Relaxed crystal structures

YTaGe (P4/nmm), relaxed in PBEsol:
{"group": "P4/nmm", "origin": 2, "cell": {"a": 3.981, "c": 7.77}, "sites": [["Y", "2c", 0.25, 0.25, 0.3519], ["Ta", "2a", 0.75, 0.25, 0], ["Ge", "2c", 0.25, 0.25, 0.7545]]}

Ta4NbSi3 (I4/mcm), relaxed in r2SCAN:
{"group": "I4/mcm", "cell": {"a": 9.988, "c": 5.063}, "sites": [["Ta", "16k", 0.0751, 0.2192, 0], ["Nb", "4b", 0, 0.5, 0.25], ["Si", "4a", 0, 0, 0.25], ["Si", "8h", 0.1658, 0.6658, 0]]}

TaIrZn (Cmcm), relaxed in r2SCAN:
{"group": "Cmcm", "cell": {"a": 4.249, "b": 8.738, "c": 5.064}, "sites": [["Ta", "4c", 0, 0.2885, 0.25], ["Ir", "4c", 0, 0.6101, 0.25], ["Zn", "4a", 0, 0, 0]]}

TaIrZn (Cmcm), relaxed in r2SCAN:
{"group": "Cmcm", "cell": {"a": 5.36, "b": 8.596, "c": 7.878}, "sites": [["Ta", "8f", 0, 0.3381, 0.0542], ["Ir", "8g", 0.2565, 0.1019, 0.25], ["Zn", "4a", 0, 0, 0], ["Zn", "4c", 0, 0.8481, 0.25]]}
